Relaxed structures: Al0.5625Ga0.4375N/Al0.125Ga0.875N on GaN(0001)

Each layer is strained to the substrate's lattice, and an alloy is one quasirandom cell.

A superlattice of the two layers (Al18Ga30N48), relaxed in r2SCAN:
96
Lattice="6.364 0 0 -3.182 5.5114 0 0 0 30.55" pbc="T T T"
N 0.035 1.862 0.669
N 3.146 1.861 0.662
N 1.589 4.549 0.662
N -1.59 4.59 0.678
Al 1.594 0.915 1.238
Ga 4.77 0.918 1.245
Al -0.002 3.679 1.25
Al 3.184 3.675 1.249
N 1.627 0.898 3.129
N -0.001 3.715 3.145
N 4.739 0.901 3.195
N 3.184 3.674 3.158
Ga 0.01 1.837 3.749
Al 3.173 1.838 3.742
Al -1.592 4.598 3.735
Al 1.592 4.588 3.739
N 3.142 1.816 5.638
N -1.592 4.638 5.638
N 1.59 4.594 5.629
N 0.036 1.816 5.698
Al 1.597 0.917 6.279
Ga 4.765 0.92 6.282
Ga -0.004 3.68 6.274
Ga 3.184 3.672 6.261
N 1.594 0.956 8.187
N -0.003 3.637 8.225
N 3.186 3.634 8.214
N 4.771 0.958 8.251
Al 0.009 1.833 8.81
Al 3.174 1.835 8.813
Ga -1.593 4.599 8.825
Ga 1.594 4.588 8.824
N 0.04 1.855 10.714
N 3.143 1.858 10.713
N 1.595 4.549 10.773
N -1.594 4.593 10.787
Al 1.593 0.921 11.327
Ga 4.773 0.923 11.324
Al 0 3.669 11.327
Al 3.183 3.667 11.34
N 1.626 0.898 13.221
N 0 3.711 13.216
N 3.183 3.671 13.243
N 4.74 0.898 13.275
Ga 0.006 1.841 13.835
Al 3.177 1.839 13.822
Al -1.588 4.589 13.813
Al 1.589 4.582 13.822
N 3.179 1.836 15.707
N -1.555 4.57 15.716
N 1.556 4.567 15.721
N 0.003 1.875 15.782
Ga 3.183 3.674 16.349
Ga 1.597 0.91 16.36
Ga 4.767 0.91 16.354
Al 0 3.68 16.352
N 1.594 0.916 18.314
N 4.77 0.916 18.31
N -0.001 3.68 18.254
N 3.183 3.674 18.31
Ga -0.001 1.845 18.919
Ga 3.182 1.836 18.944
Ga -1.584 4.589 18.934
Ga 1.584 4.589 18.932
N 0 1.84 20.879
N 3.182 1.836 20.905
N -1.587 4.593 20.896
N 1.587 4.593 20.894
Ga 1.585 0.921 21.529
Ga 4.779 0.92 21.529
Ga 0 3.67 21.531
Ga 3.182 3.677 21.522
N 1.552 0.939 23.498
N 4.812 0.939 23.498
N 0 3.633 23.492
N 3.182 3.679 23.479
Al 0 1.841 24.109
Ga 3.182 1.836 24.099
Ga -1.587 4.593 24.108
Ga 1.587 4.594 24.11
N -0.001 1.881 26.017
N 3.182 1.838 26.052
N -1.555 4.575 26.069
N 1.555 4.576 26.072
Ga 1.583 0.922 26.667
Ga 4.781 0.924 26.671
Al -0.001 3.67 26.664
Ga 3.183 3.679 26.672
N 1.587 0.918 28.625
N 4.776 0.921 28.634
N -0.002 3.673 28.568
N 3.184 3.678 28.626
Ga 1.584 4.586 29.246
Ga 0.002 1.848 29.256
Ga 3.179 1.841 29.254
Ga -1.585 4.589 29.252
